Relaxed crystal structures

Sc3O3(AsO4) (R3m), relaxed in r2SCAN:
{"group": "R3m", "cell": {"a": 8.366, "c": 7.4}, "sites": [["Sc", "9b", 0.1306, 0.8694, 0], ["As", "3a", 0, 0, 0.6023], ["O", "3a", 0, 0, 0.8345], ["O", "9b", 0.207, 0.793, 0.7721], ["O", "9b", 0.2229, 0.7771, 0.2047]]}

Si3(PO4)N3 (R3m), relaxed in r2SCAN:
{"group": "R3m", "cell": {"a": 7.576, "c": 6.294}, "sites": [["Si", "9b", 0.1264, 0.8736, 0], ["P", "3a", 0, 0, 0.573], ["O", "3a", 0, 0, 0.8211], ["N", "9b", 0.2048, 0.7952, 0.7641], ["O", "9b", 0.2229, 0.7771, 0.1792]]}

Al3NSO6 (R3m), relaxed in r2SCAN:
{"group": "R3m", "cell": {"a": 7.675, "c": 6.578}, "sites": [["Al", "9b", 0.1236, 0.8764, 0], ["S", "3a", 0, 0, 0.598], ["N", "3a", 0, 0, 0.8294], ["O", "9b", 0.2074, 0.7926, 0.7842], ["O", "9b", 0.2285, 0.7715, 0.1895]]}

Al3SiO6F (R3m), relaxed in r2SCAN:
{"group": "R3m", "cell": {"a": 7.831, "c": 6.531}, "sites": [["Al", "9b", 0.1325, 0.8675, 0], ["Si", "3a", 0, 0, 0.5574], ["F", "3a", 0, 0, 0.8209], ["O", "9b", 0.208, 0.792, 0.7609], ["O", "9b", 0.2193, 0.7807, 0.1902]]}
